Relaxed point defects in CaBiMgTaO6 (Pc)

Each is one defect in a periodic cell, named by the atoms that it adds and removes. Nearby atoms may have rearranged, and its site needn't be the most stable one. Unless it was free, the lattice is the bulk crystal's, which may come from another functional.

Mg in place of one O atom (Bi8Ca8Mg9O47Ta8, charge -4), loosely relaxed in r2SCAN:
80
Lattice="-10.9417 0 -0.0144 -5.4542 5.685 7.849 5.4542 5.685 -7.849" pbc="T T T"
O -3.912 5.454 -6.37
O 1.599 5.442 -6.348
O -1.185 5.934 -5.609
O -6.864 5.79 -5.338
Ca 2.602 4.407 -4.163
Bi -0.402 7.353 -4.151
O -4.683 3.82 -4.079
O 1.856 6.845 -4.035
O -2.871 7.068 -3.978
O 0.356 4.124 -3.891
Ca -2.517 4.657 -3.94
Bi -5.853 6.687 -3.417
O -1.549 3.126 -2.306
O -7.133 3.52 -2.346
O -1.01 5.964 -2.295
Mg -8.514 7.438 -2.252
Ta -5.273 3.97 -2.189
O -1.793 8.964 -2.232
O -7.368 9.079 -2.247
Mg -8.19 1.489 -1.96
Ta 0.042 4.286 -1.956
Mg -2.805 7.097 -1.96
Mg -2.721 1.423 -1.866
O -3.587 5.181 -1.828
O -9.359 5.498 -1.682
O -4.539 8.224 -1.552
O 0.874 8.372 -1.585
O -9.813 2.69 -1.534
O -4.227 2.614 -1.281
Mg -7.421 5.411 -1.206
O -5.744 4.698 -0.331
Ca -0.012 1.132 -0.112
Ca 0.01 6.786 -0.083
O -7.717 7.097 -0.079
Bi -2.962 9.743 -0.075
Bi -8.265 9.845 -0.065
Bi -2.865 4.08 0.002
O -0.484 4.408 -0.007
O -5.863 10.001 -0.04
O -0.7 10.248 -0.043
Ca -5.471 0.996 0.052
O -7.732 1.454 0.055
O -2.295 7.156 0.058
O -2.215 1.577 0.15
Ca -5.412 6.989 0.237
Bi -8.475 3.704 0.379
O -9.681 8.444 1.09
O -4.483 2.494 1.594
O -9.385 5.461 1.616
O -3.918 5.528 1.611
O -4.285 8.314 1.722
O -10.388 2.141 1.933
Mg -5.529 4.315 1.875
Ta -8.395 7.145 1.882
Mg -10.966 9.948 1.882
Mg -5.517 9.953 1.944
Ta -8.584 1.518 1.951
Ta -2.778 1.485 2.036
Ta -2.706 7.1 1.99
Mg -11.132 4.085 2.092
O -6.654 6.024 2.226
O -7.194 3.172 2.268
O -7.17 8.713 2.311
O -1.986 3.172 2.424
O -12.243 5.825 2.365
O -12.448 8.613 2.356
Bi -10.708 7.275 3.667
Ca -8.178 4.602 3.934
O -8.427 6.927 3.94
O -3.283 7.018 3.929
Bi -5.751 7.369 3.861
O -10.446 4.32 3.982
O -5.128 4.275 3.965
Ca -2.825 4.717 3.96
O -6.526 6.029 5.571
O -12.066 5.887 5.695
Ta -11.065 4.22 5.789
Ta -5.582 4.276 5.863
O -14.904 5.425 6.28
O -9.34 5.386 6.257

Mg in place of one O atom (Bi8Ca8Mg9O47Ta8, charge +3, atomic moments summing to 0.6 μB), loosely relaxed in r2SCAN:
80
Lattice="-10.9417 0 -0.0144 -5.4542 5.685 7.849 5.4542 5.685 -7.849" pbc="T T T"
O -3.819 5.395 -6.352
O 1.62 5.373 -6.308
Ta 2.59 6.98 -5.921
O -6.635 5.976 -5.62
O -1.207 5.937 -5.549
Bi -5.527 7.362 -4.304
Ca -2.704 4.493 -4.107
Ca 2.634 4.456 -4.056
O -3.403 6.825 -4.045
O 2.208 6.841 -3.979
Bi -0.214 7.251 -4.017
O -5.036 4.124 -3.85
O 0.352 4.211 -3.908
O -1.678 3.103 -2.398
O -1.321 5.871 -2.361
O -7.261 3.463 -2.26
O -7.161 8.842 -2.276
O -1.785 8.868 -2.208
Ta -0.168 4.274 -2.044
Mg -2.962 7.071 -1.99
Mg -8.623 7.161 -2.038
Ta -0.093 9.909 -1.958
Ta -5.47 4.097 -1.914
O -4.472 2.54 -1.667
O 0.998 2.691 -1.571
O -9.523 5.449 -1.587
O -4.624 5.814 -1.603
Mg -6.09 7.315 -1.6
O -4.53 8.433 -1.477
O 0.918 8.317 -1.417
Bi -8.369 4.022 -0.205
Bi -2.855 9.574 -0.17
Ca -0.041 1.115 -0.083
O -7.449 7.023 -0.13
Bi -8.288 9.745 -0.094
O -6.096 10.268 -0.107
Ca -5.453 1.147 -0.011
O -7.745 1.59 -0.008
O -2.355 1.627 0.026
O -6.001 4.253 0.017
O -0.602 4.437 -0.028
Ca -0.113 6.784 0.023
O -0.634 10.148 -0.037
O -2.461 7.147 0.088
Bi -2.688 3.924 0.265
Ca -5.2 6.438 0.57
O -9.274 5.436 1.468
O -9.874 2.504 1.553
O -9.826 8.122 1.614
O -4.471 2.393 1.709
Ta -8.246 1.406 1.85
O -3.726 5.308 1.812
Ta -8.17 7.036 1.799
O -4.356 8.178 1.782
Mg -10.928 4.294 1.927
Mg -10.971 9.944 1.905
Mg -5.531 9.901 1.88
Mg -5.544 4.08 2.062
Ta -2.698 7.131 2.057
O -1.81 3.116 2.193
O -7.143 8.66 2.225
O -12.023 6.002 2.302
O -6.593 5.891 2.372
O -12.563 8.701 2.367
O -7.162 2.914 2.514
Bi -10.839 7.381 3.726
O -8.668 6.87 3.77
O -10.49 4.135 3.92
Ca -2.763 4.541 3.92
Ca -8.158 4.554 3.905
O -3.299 6.922 3.944
Bi -5.583 7.367 3.908
O -5.043 3.972 4.033
O -12.038 6.009 5.42
O -6.519 5.936 5.491
Ta -10.986 4.436 5.777
Mg -13.737 7.107 5.866
Mg -8.209 7.1 5.852
O -9.344 5.404 6.209
O -14.835 5.359 6.279

Mg in place of one O atom (Bi8Ca8Mg9O47Ta8, charge +1, atomic moments summing to 0.8 μB), loosely relaxed in r2SCAN:
80
Lattice="-10.9417 0 -0.0144 -5.4542 5.685 7.849 5.4542 5.685 -7.849" pbc="T T T"
O 1.605 5.419 -6.316
O -3.958 5.451 -6.284
Ta -2.89 6.953 -5.798
O -1.187 5.933 -5.632
O -6.81 5.909 -5.394
Ca 2.656 4.485 -4.109
Bi -0.227 7.394 -4.135
O 1.984 6.952 -4.007
O -4.886 3.968 -3.924
O 0.403 4.146 -3.893
Ca -2.606 4.492 -3.876
O -2.995 6.905 -3.942
Bi -5.829 6.894 -3.541
O -1.566 3.156 -2.273
O -7.165 3.564 -2.274
O -1.033 5.955 -2.296
Mg -8.57 7.492 -2.19
O -1.743 8.918 -2.238
O -7.37 9.117 -2.242
Ta -5.27 4.04 -2.061
Mg -2.728 1.411 -1.95
Mg -8.262 1.466 -1.963
Ta 0.022 4.324 -1.996
Mg -2.741 7.093 -1.961
Ta -5.566 9.894 -1.988
O -3.81 5.309 -1.669
O -9.342 5.526 -1.653
O -4.579 8.255 -1.676
O -4.426 2.461 -1.54
O -9.837 2.724 -1.466
O 0.93 8.452 -1.372
Mg -7.439 5.48 -1.249
O -5.978 4.633 -0.197
O -7.624 7.128 -0.088
Bi -8.351 9.747 -0.142
Bi -2.834 9.758 -0.051
O -6.014 10.093 -0.075
Ca -5.498 1.028 0.005
Ca 0.001 1.146 -0.045
O -0.515 4.474 -0.002
Ca -0.024 6.796 0.02
O -2.395 7.178 0.049
O -0.68 10.262 -0.019
O -2.289 1.544 0.059
O -7.794 1.551 0.067
Bi -2.689 4.057 0.103
Ca -5.198 6.807 0.089
Bi -8.48 3.658 0.28
O -9.771 8.21 1.482
O -4.527 2.443 1.641
O -9.853 2.56 1.555
O -3.808 5.412 1.623
O -9.328 5.464 1.628
O -4.41 8.194 1.735
Ta -8.217 7.094 1.834
Ta -2.807 1.433 1.929
Mg -5.536 4.272 1.863
Mg -5.526 9.92 1.915
Mg -11.039 4.193 2.028
Ta -2.742 7.162 1.983
Mg -10.983 9.882 1.974
O -7.281 3.101 2.226
O -1.877 3.158 2.211
O -12.141 5.943 2.286
O -6.584 5.98 2.301
O -1.682 8.727 2.292
O -7.139 8.687 2.367
Ca -2.807 4.627 3.819
O -8.641 6.897 3.844
Bi -5.616 7.402 3.807
Ca -8.178 4.58 3.893
Bi -10.891 6.924 3.894
O -3.267 6.953 3.914
O -5.069 4.077 3.982
O -10.548 4.555 3.972
O -6.555 5.976 5.471
O -12.005 6.052 5.63
Ta -5.591 4.314 5.855
O -9.358 5.344 6.273
O -14.905 5.453 6.309

Mg in place of one Ta atom (Bi8Ca8Mg9O48Ta7, charge -3), loosely relaxed in r2SCAN:
80
Lattice="-10.9417 0 -0.0144 -5.4542 5.685 7.849 5.4542 5.685 -7.849" pbc="T T T"
O -3.901 5.365 -6.294
O 1.647 5.413 -6.32
Mg -2.778 7.025 -5.915
O -1.091 5.936 -5.515
O -6.7 5.963 -5.504
Bi -5.317 7.428 -4.208
Bi -0.249 7.268 -4.072
Ca -8.193 4.596 -3.953
Ca -2.7 4.654 -4.003
O 2.023 6.859 -3.99
O -4.989 4.118 -3.888
O 0.448 4.089 -3.879
O -3.239 6.942 -3.925
O -7.108 3.103 -2.437
O -6.663 5.858 -2.357
O -1.113 5.944 -2.414
O -7.189 8.872 -2.307
O -1.729 8.918 -2.279
O -1.772 3.265 -2.248
Mg -8.274 1.44 -1.968
Mg -2.81 1.423 -1.963
Ta -5.593 4.293 -2.035
Ta 0.013 4.273 -1.967
Mg -8.277 7.108 -1.982
Mg -2.798 7.117 -1.957
Ta -5.587 9.881 -1.964
Ta -0.062 9.917 -2.004
O 0.902 2.56 -1.64
O -9.47 5.435 -1.611
O -3.964 5.416 -1.56
O -4.488 2.625 -1.542
O -4.486 8.324 -1.494
O 0.981 8.349 -1.51
Bi -2.846 3.956 -0.195
Bi -2.853 9.751 -0.065
Ca -10.836 1.088 0.035
Ca -5.526 1.119 0.034
O -7.776 1.619 -0.026
O -6.03 4.414 -0.043
O -0.616 4.492 -0.046
Ca -10.868 6.767 -0.033
Ca -5.478 6.753 0.006
O -7.765 7.203 0.046
O -2.231 7.227 0.044
O -6.085 10.176 -0.045
O -0.627 10.187 -0.045
O -2.258 1.569 0.051
Bi -8.384 9.797 0.065
Bi -8.162 3.766 0.308
O -3.838 5.452 1.531
O -4.432 2.487 1.62
O -9.9 8.183 1.596
O -4.409 8.187 1.594
O -10.001 2.499 1.693
O -9.349 5.462 1.654
Mg -11.029 4.279 1.94
Ta -8.261 7.111 1.914
Ta -2.793 7.101 1.9
Ta -2.782 1.452 1.951
Mg -5.478 4.268 1.975
Mg -11.012 9.934 1.961
Mg -5.509 9.927 1.959
O -7.235 3.215 2.224
O -6.624 6.014 2.336
O -1.775 3.064 2.396
O -12.149 5.967 2.399
O -1.731 8.713 2.401
O -7.223 8.751 2.353
Ca -13.641 4.591 3.915
Ca -8.189 4.576 3.879
O -8.774 6.907 3.896
O -3.366 6.878 3.882
Bi -5.566 7.345 3.945
Bi -11.04 7.366 3.913
O -10.476 4.079 3.981
O -4.998 4.212 3.981
O -12.036 5.913 5.435
O -6.567 5.954 5.477
O -14.862 5.399 6.306
O -9.39 5.386 6.287

Mg in place of one Ta atom (Bi8Ca8Mg9O48Ta7, charge -2, atomic moments summing to 0.9 μB), loosely relaxed in r2SCAN:
80
Lattice="-10.9417 0 -0.0144 -5.4542 5.685 7.849 5.4542 5.685 -7.849" pbc="T T T"
O -3.884 5.359 -6.313
O 1.654 5.414 -6.316
Mg -2.787 7.032 -5.906
O -6.681 5.974 -5.497
O -1.093 5.959 -5.525
Bi -5.345 7.426 -4.191
Bi -0.227 7.284 -4.076
Ca 2.741 4.583 -3.953
Ca -2.694 4.657 -4.01
O 2.014 6.845 -3.98
O -4.977 4.118 -3.891
O 0.438 4.101 -3.873
O -3.267 6.923 -3.915
O -7.101 3.109 -2.454
O -6.62 5.893 -2.401
O -1.061 5.959 -2.391
O -7.182 8.86 -2.303
O -1.725 8.912 -2.27
O -1.772 3.271 -2.245
Ta -5.588 4.289 -2.053
Mg -2.815 1.427 -1.964
Mg -8.277 1.451 -1.986
Ta 0.001 4.254 -1.963
Mg -8.266 7.092 -1.98
Mg -2.796 7.116 -1.956
Ta -5.587 9.894 -1.97
Ta -0.058 9.909 -2.004
O 0.888 2.538 -1.659
O -4.483 2.661 -1.502
O -9.384 5.338 -1.546
O -3.974 5.415 -1.537
O -4.483 8.337 -1.492
O 0.986 8.329 -1.522
Bi -2.844 3.954 -0.187
O -6.134 4.444 -0.051
Bi -2.849 9.747 -0.079
Ca -10.839 1.08 0.033
Ca -5.53 1.137 0.036
O -7.801 1.679 -0.039
O -0.599 4.485 -0.044
Ca -10.875 6.77 -0.041
Ca -5.481 6.767 -0.002
O -2.235 7.23 0.039
Bi -8.383 9.782 0.033
O -6.097 10.193 -0.048
O -0.618 10.177 -0.046
O -2.261 1.568 0.054
O -7.774 7.194 0.053
Bi -8.21 3.785 0.383
O -3.859 5.458 1.517
O -4.431 2.496 1.625
O -9.311 5.405 1.612
O -9.905 8.151 1.611
O -4.404 8.199 1.592
O -9.988 2.517 1.665
Ta -2.785 1.445 1.946
Mg -11.05 4.266 1.947
Ta -8.231 7.145 1.934
Ta -2.804 7.098 1.888
Mg -5.486 4.279 1.981
Mg -11.002 9.93 1.953
Mg -5.505 9.941 1.955
O -7.248 3.227 2.243
O -6.625 6.016 2.341
O -7.22 8.762 2.344
O -1.774 3.051 2.411
O -12.147 5.959 2.384
O -1.718 8.7 2.404
Ca -13.641 4.581 3.926
Ca -8.194 4.575 3.914
O -8.782 6.895 3.88
O -3.361 6.872 3.875
Bi -11.072 7.361 3.882
O -10.483 4.086 3.977
O -4.999 4.207 3.981
Bi -5.546 7.331 3.959
O -12.041 5.923 5.44
O -6.567 5.95 5.481
O -14.855 5.395 6.299
O -9.392 5.394 6.282

Ta in place of one O atom (Bi8Ca8Mg8O47Ta9, charge +1), loosely relaxed in r2SCAN:
80
Lattice="-10.9417 0 -0.0144 -5.4542 5.685 7.849 5.4542 5.685 -7.849" pbc="T T T"
O 1.497 5.473 -6.411
O -3.951 5.418 -6.288
Ta -2.949 6.953 -5.784
O -6.872 5.838 -5.655
O -1.238 5.934 -5.598
Ca 2.638 4.464 -4.17
O 1.858 6.892 -4.133
Bi -0.285 7.407 -4.133
O -4.768 3.934 -3.992
O 0.373 4.141 -3.895
Ca -2.512 4.526 -3.924
O -3.054 6.916 -3.921
Bi -5.981 6.753 -3.233
Mg -8.588 7.572 -2.422
O -1.576 3.156 -2.292
O -0.971 5.994 -2.307
O -1.728 8.92 -2.275
O -7.106 3.509 -2.234
Ta -5.115 4.047 -2.169
O -7.367 9.151 -2.245
Ta -0.034 4.274 -1.99
Ta -5.553 9.905 -1.957
Mg -2.738 1.42 -1.943
Mg -8.245 1.505 -1.935
Mg -2.727 7.104 -1.949
O -3.662 5.24 -1.731
O -9.284 5.503 -1.733
O -4.434 2.437 -1.518
O -9.85 2.724 -1.479
O 0.946 8.408 -1.453
O -4.404 8.429 -1.45
Ta -7.342 5.464 -1.332
O -5.909 4.662 -0.199
Bi -8.378 9.737 -0.17
Bi -2.857 9.792 -0.079
O -6.097 10.129 -0.062
O -0.58 10.18 -0.061
Ca -5.548 1.084 0.018
Ca -0.016 1.093 -0.028
O -2.265 1.622 0.013
O -0.481 4.478 -0.003
Ca -0.004 6.807 -0.016
O -7.653 6.937 0.003
O -7.852 1.569 0.096
Ca -5.186 6.891 0.14
O -2.343 7.202 0.058
Bi -2.732 4.016 0.198
Bi -8.593 3.665 0.393
O -4.496 2.54 1.511
O -9.769 8.169 1.464
O -9.949 2.518 1.614
O -3.833 5.482 1.638
O -9.35 5.424 1.728
O -4.342 8.281 1.739
Ta -2.799 1.39 1.882
Mg -5.524 4.278 1.891
Ta -8.239 7.095 1.936
Mg -10.98 9.873 1.939
Mg -5.544 9.948 1.906
Ta -2.71 7.185 1.972
Mg -11.091 4.174 2.079
O -7.329 3.118 2.233
O -1.911 3.151 2.246
O -12.165 5.913 2.327
O -6.58 5.97 2.334
O -7.123 8.671 2.346
O -12.536 8.678 2.355
Ca -2.795 4.688 3.841
Bi -5.563 7.365 3.823
Ca -8.219 4.565 3.91
Bi -10.926 6.917 3.914
O -8.647 6.898 3.884
O -3.257 6.998 3.928
O -5.035 4.095 3.967
O -10.58 4.523 4.007
O -6.541 5.985 5.488
O -12.002 6.073 5.649
Ta -5.581 4.306 5.844
O -9.365 5.389 6.273
O -14.871 5.451 6.282

Ta in place of one O atom (Bi8Ca8Mg8O47Ta9, charge +3), loosely relaxed in r2SCAN:
80
Lattice="-10.9417 0 -0.0144 -5.4542 5.685 7.849 5.4542 5.685 -7.849" pbc="T T T"
Ta 3.671 5.206 -6.381
O -3.531 5.273 -6.14
Mg -0.022 4.295 -5.909
O 1.782 5.481 -5.931
O -1.008 6.085 -5.661
Bi -5.824 6.729 -4.368
O -2.857 6.999 -3.998
O 0.178 4.15 -3.871
Ca -2.512 4.545 -3.936
Bi -0.461 7.324 -3.926
O -4.749 3.875 -3.793
O 1.912 7.146 -3.807
Ca -8.436 4.346 -3.609
O -6.709 5.694 -2.54
O -7.001 2.997 -2.364
O -1.137 5.941 -2.269
O -7.282 8.908 -2.258
O -1.778 9.006 -2.169
O -1.732 3.151 -2.075
Mg -8.216 1.447 -2.004
Ta -5.515 4.149 -2.02
Mg -2.867 6.995 -2.023
Mg -8.327 7.118 -1.957
Ta -0.046 4.309 -1.905
O 1.098 2.711 -1.809
O -4.49 8.273 -1.655
O -9.44 5.431 -1.597
O -3.941 5.381 -1.557
O -4.378 2.607 -1.383
O 0.926 8.423 -1.399
Bi -3.153 9.421 -0.478
Ca 0.117 1.349 -0.318
Bi -2.859 3.982 -0.198
Bi -8.135 9.678 -0.15
O -6.063 4.52 -0.093
O -5.938 10.102 -0.109
Ca -5.541 1.068 -0.04
O -7.83 1.525 -0.008
O -0.546 4.401 -0.004
Ca -10.953 6.782 0.01
Ca -5.473 6.789 -0.041
O -7.742 7.267 -0.005
O -2.319 7.301 -0.018
Bi -8.207 3.998 0.115
O -0.45 10.409 0.142
O -2.109 1.281 0.48
O -4.616 2.575 1.518
O -3.871 5.526 1.549
O -4.367 8.289 1.531
O -9.974 2.364 1.589
O -9.22 5.362 1.568
O -9.919 7.978 1.686
Ta -8.305 1.383 1.896
Mg -11.023 4.212 1.938
Mg -5.567 4.307 1.938
Ta -8.18 7.086 1.902
Ta -2.863 7.084 1.863
O -7.311 3.177 2.133
Mg -10.432 9.748 2.115
O -12.105 6.153 2.242
Ta -3.049 1.882 2.273
O -6.584 6.002 2.316
O -7.183 8.72 2.301
O -1.73 9.144 2.304
O -1.944 3.375 2.382
Ca -8.219 4.529 3.822
O -3.303 7.068 3.819
Bi -10.893 7.2 3.847
O -10.531 4.299 3.854
O -8.672 6.857 3.87
Bi -5.585 7.395 3.921
O -5.104 4.203 4.002
Ca -2.815 4.744 4.015
O -12.115 5.878 5.448
Ta -11.092 4.229 5.637
O -6.512 6.046 5.618
Ta -5.466 4.319 5.866
Mg -8.27 7.048 5.858
O -9.453 5.383 6.14
O -14.826 5.439 6.194

Ta in place of one O atom (Bi8Ca8Mg8O47Ta9, charge +5), loosely relaxed in r2SCAN:
80
Lattice="-10.9417 0 -0.0144 -5.4542 5.685 7.849 5.4542 5.685 -7.849" pbc="T T T"
Ta 3.458 5.093 -6.602
O -3.754 5.408 -6.276
O 1.654 5.477 -6.142
O -1.144 5.987 -5.539
Ca -2.578 4.522 -3.97
O -3.317 6.827 -3.982
Bi -0.306 7.332 -4
O 0.323 4.092 -3.885
O 2.143 6.965 -3.858
O -4.881 4.088 -3.827
Bi -5.439 7.291 -3.835
Ca -8.332 4.544 -3.645
O -1.125 5.901 -2.433
O -7.083 3.145 -2.309
O -6.531 5.89 -2.344
O -7.3 8.948 -2.275
O -1.75 8.876 -2.252
O -1.717 3.146 -2.12
Mg -8.232 1.506 -2.02
Ta -5.516 4.182 -1.961
Ta -0.052 4.279 -1.961
Mg -2.771 6.89 -2.041
Mg -8.299 7.142 -1.929
O -4.654 8.086 -1.842
O 1.081 2.705 -1.679
O -9.401 5.415 -1.58
O -3.88 5.337 -1.497
O -4.401 2.596 -1.435
O -9.965 8.437 -1.416
Bi -3.272 9.209 -0.59
Ca -10.742 1.257 -0.216
Bi -2.801 3.986 -0.197
Bi -8.256 9.683 -0.19
Ca -5.537 6.727 -0.052
O -5.933 10.11 -0.144
Ca -5.476 1.102 0.039
O -7.767 1.528 -0.001
Bi -8.309 4.059 -0.005
O -6.07 4.447 -0.025
O -0.58 4.495 -0.041
Ca -10.918 6.812 0.011
O -2.292 7.213 -0.03
O -7.787 7.272 0.024
O -0.508 10.339 0.113
O -2.048 1.279 0.496
O -4.367 8.229 1.474
O -9.865 2.511 1.572
O -9.235 5.378 1.575
O -3.828 5.449 1.582
O -4.525 2.545 1.681
O -9.91 8.06 1.711
Ta -8.283 1.415 1.854
Mg -10.988 4.288 1.93
Ta -2.868 7.031 1.857
Ta -8.182 7.09 1.916
Mg -5.515 9.914 1.932
Mg -5.58 4.281 1.972
Mg -10.55 9.819 2.064
Ta -2.899 1.863 2.246
O -6.612 5.975 2.35
O -12.072 6.171 2.263
O -1.693 9.214 2.314
O -7.181 2.991 2.432
O -7.146 8.685 2.36
O -1.807 3.323 2.453
Ca -8.247 4.541 3.84
O -3.296 7.072 3.804
Bi -10.922 7.401 3.779
O -10.543 4.014 3.897
O -8.76 6.877 3.864
Bi -5.572 7.387 3.915
O -5.073 4.18 3.999
Ca -2.828 4.75 3.993
O -12.128 5.96 5.364
O -6.552 5.987 5.603
Ta -11.159 4.385 5.69
Ta -5.509 4.307 5.831
Mg -8.284 7.051 5.811
O -9.443 5.351 6.08
O -14.844 5.436 6.201

Ta in place of one O atom (Bi8Ca8Mg8O47Ta9, charge +7), loosely relaxed in r2SCAN:
80
Lattice="-10.9417 0 -0.0144 -5.4542 5.685 7.849 5.4542 5.685 -7.849" pbc="T T T"
O 2.139 6.041 -7.019
O -3.76 5.435 -6.343
Mg -5.063 4.202 -5.692
O -1.022 6.065 -5.586
Ta 2.515 7.313 -5.579
O -6.836 5.832 -5.429
O -3.198 6.823 -3.998
O 0.084 3.913 -3.867
Ca -2.495 4.475 -3.923
O 1.914 6.667 -3.927
Bi -5.362 7.41 -3.912
Bi -0.326 7.389 -3.889
O -4.775 3.981 -3.782
Ca -8.462 4.249 -3.561
O -7.312 8.803 -2.53
O -1.828 8.869 -2.479
O -6.528 5.868 -2.369
O -1.1 5.92 -2.391
O -7.047 3.07 -2.266
Mg -8.291 1.451 -1.993
O -1.781 3.144 -1.964
Ta -5.545 4.224 -1.995
Mg -2.777 6.937 -1.986
Mg -8.33 7.068 -2.023
Ta -0.098 4.263 -1.841
O -4.579 8.224 -1.801
O 0.973 2.614 -1.657
O -9.403 5.315 -1.615
O 0.838 8.348 -1.648
O -3.897 5.387 -1.471
O -4.381 2.652 -1.358
Bi -3.183 9.611 -1.045
Ca -5.547 6.767 -0.159
O -5.961 10.158 -0.23
Bi -2.915 4.007 -0.15
O -7.849 7.298 -0.091
Ca -10.779 1.111 -0.037
Ca -5.491 1.217 0.034
O -7.794 1.52 -0.011
Bi -8.226 4.002 0.042
O -6.053 4.47 -0.033
O -0.609 4.563 -0.001
Ca 0.013 6.887 -0.019
O -2.339 7.477 0.015
Bi -8.187 9.681 -0.01
O -0.618 10.043 0.222
Ta -2.119 10.148 1.355
O -3.879 5.653 1.52
O -9.881 2.454 1.646
O -9.2 5.419 1.595
O -9.93 8.07 1.721
O -3.785 9.061 1.682
O -4.433 2.658 1.834
Ta -8.146 7.113 1.833
Ta -8.217 1.431 1.876
Mg -10.996 4.249 1.889
Mg -5.571 4.386 1.943
Ta -2.772 7.135 1.872
Mg -5.601 9.939 1.932
O -7.311 8.934 1.981
O -7.232 3.121 2.232
O -6.47 6.218 2.175
O -1.699 3.013 2.31
O -12.165 6.113 2.268
O -12.396 8.835 2.581
Ca -8.284 4.598 3.679
Bi -10.825 7.402 3.741
O -10.565 4.009 3.842
Ca -2.895 4.698 3.762
O -8.507 7.046 3.797
O -3.444 7.158 3.779
O -5.212 4.451 3.978
Bi -5.59 7.302 4.161
O -12.359 5.874 5.214
Ta -11.368 4.371 5.597
Ta -5.498 4.334 5.832
O -9.637 5.504 5.787
Mg -8.361 7.128 5.764
O -6.807 5.848 6
O -14.997 5.492 6.239

Ta in place of one O atom (Bi8Ca8Mg8O47Ta9, charge -1), loosely relaxed in r2SCAN:
80
Lattice="-10.9417 0 -0.0144 -5.4542 5.685 7.849 5.4542 5.685 -7.849" pbc="T T T"
Ta 3.555 5.285 -6.474
O -3.508 5.27 -6.193
O 1.617 5.529 -6.021
Mg -0.028 4.289 -5.88
Ta -2.88 7.076 -5.911
O -1.037 6.083 -5.61
Ta 2.592 7.37 -5.442
Bi -5.871 6.67 -4.578
O -2.835 7.058 -3.991
Ca -2.584 4.559 -3.859
Bi -0.386 7.365 -3.938
O -4.779 3.858 -3.833
O 0.317 4.146 -3.847
O 1.868 6.964 -3.709
Ca -8.35 4.482 -3.614
O -6.988 2.998 -2.484
O -1.581 3.039 -2.257
O -1.133 5.925 -2.321
O -7.312 8.904 -2.281
O -6.789 5.66 -2.189
O -1.769 8.991 -2.143
Mg -8.2 1.466 -1.959
Ta -5.511 4.262 -1.955
Mg -2.849 6.987 -2.017
Mg -2.791 1.37 -1.868
Ta -0.052 4.3 -1.893
Mg -8.295 7.095 -1.89
O -3.943 5.376 -1.699
O -4.537 2.412 -1.626
O -9.779 2.753 -1.648
O -4.52 8.232 -1.631
O -9.501 5.463 -1.474
O 0.943 8.412 -1.375
Bi -3.199 9.364 -0.45
Ca -0.045 1.414 -0.248
Bi -8.121 9.703 -0.157
O -5.92 10.133 -0.123
O -7.681 1.559 0.037
O -5.847 4.363 -0.028
O -0.657 4.414 -0.011
Ca -5.417 6.731 0.038
Ca -0.041 6.786 0.043
O -7.656 7.317 0.039
O -2.353 7.302 -0.028
Ca -5.363 1.1 0.147
O -0.429 10.413 0.085
O -2.382 1.317 0.193
Bi -8.211 3.935 0.153
Bi -2.954 3.975 0.265
O -9.772 2.624 1.35
O -4.401 8.289 1.497
O -4.464 2.684 1.615
O -9.259 5.423 1.564
O -3.849 5.573 1.576
O -9.842 8.093 1.573
Mg -11.036 4.285 1.933
Ta -8.222 7.107 1.913
Mg -5.543 4.305 2.023
Ta -2.749 7.251 1.982
Mg -10.518 9.802 2.073
O -7.281 3.2 2.192
O -1.98 3.501 2.199
O -12.115 6.179 2.203
O -1.813 9.04 2.221
O -6.597 5.995 2.286
O -7.151 8.732 2.398
O -10.533 4.162 3.835
O -3.317 7.07 3.847
Ca -8.22 4.555 3.889
Ca -2.845 4.754 3.947
O -8.591 6.899 3.886
Bi -5.707 7.445 3.936
O -5.108 4.212 4.052
Bi -10.828 7.359 4.17
O -12.142 5.834 5.419
Ta -11.102 4.201 5.611
O -6.515 6.025 5.614
Ta -5.464 4.33 5.953
O -9.433 5.303 6.019
O -14.793 5.454 6.21

Ta in place of one O atom (Bi8Ca8Mg8O47Ta9, charge -3), loosely relaxed in r2SCAN:
80
Lattice="-10.9417 0 -0.0144 -5.4542 5.685 7.849 5.4542 5.685 -7.849" pbc="T T T"
Ta 3.583 5.224 -6.531
O -3.472 5.28 -6.129
O 1.608 5.52 -6.119
Mg -0.059 4.315 -5.895
Ta -2.869 7.077 -5.893
O -1.004 6.127 -5.606
Ta 2.635 7.316 -5.489
Bi -5.85 6.628 -4.575
O -2.797 7.083 -3.981
O 0.311 4.18 -3.853
Bi -0.356 7.369 -3.886
O -4.731 3.805 -3.825
Ca -2.58 4.575 -3.831
O 1.875 6.916 -3.749
Ca -8.322 4.396 -3.642
O -6.935 2.885 -2.526
O -1.144 5.953 -2.283
O -1.586 3.084 -2.24
O -6.823 5.54 -2.242
O -7.39 8.927 -2.233
O -1.826 9.05 -2.199
Ta -5.533 9.644 -2.127
Mg -8.203 1.43 -1.971
Ta -5.455 4.183 -2.032
Mg -2.968 7.029 -2.022
O -4.918 7.83 -2.015
Mg -2.779 1.431 -1.889
Ta -0.04 4.311 -1.878
Mg -8.243 7.049 -1.933
O -9.768 2.763 -1.682
O -3.913 5.316 -1.695
O -4.469 2.508 -1.484
O -9.51 5.494 -1.479
O 0.861 8.387 -1.453
Bi -3.271 9.567 -0.529
Ca -0.009 1.417 -0.245
Bi -8.199 9.685 -0.224
O -6.036 10.124 -0.115
O -7.698 1.579 0.035
O -5.887 4.382 -0.042
O -0.605 4.418 0.007
Ca -5.411 6.701 -0.017
Ca -0.088 6.802 0.017
O -7.644 7.307 0.017
O -2.445 7.33 -0.038
Ca -5.384 1.088 0.112
O -0.285 10.41 0.108
O -2.326 1.372 0.18
Bi -2.957 3.917 0.236
Bi -8.148 3.953 0.153
O -9.77 2.612 1.381
O -9.835 8.081 1.506
O -4.43 2.683 1.575
O -9.227 5.418 1.594
O -3.835 5.556 1.559
O -4.478 8.257 1.615
Ta -8.218 7.133 1.908
Ta -2.796 7.265 1.935
Mg -11.012 4.255 1.965
Mg -5.51 4.309 1.999
Mg -10.481 9.769 2.106
O -7.264 3.228 2.168
O -1.957 3.474 2.207
O -1.824 9.023 2.22
O -6.562 6.013 2.251
O -12.106 6.214 2.257
O -7.161 8.763 2.393
Ca -8.191 4.603 3.823
O -3.336 7.064 3.834
O -10.501 4.257 3.885
O -8.514 6.925 3.856
Bi -5.673 7.47 3.865
O -5.109 4.222 4.036
Ca -2.792 4.736 3.969
Bi -10.902 7.055 4.229
O -12.196 5.774 5.423
O -6.53 6.043 5.62
Ta -5.509 4.357 5.939
O -9.559 5.536 5.974
O -14.829 5.471 6.172
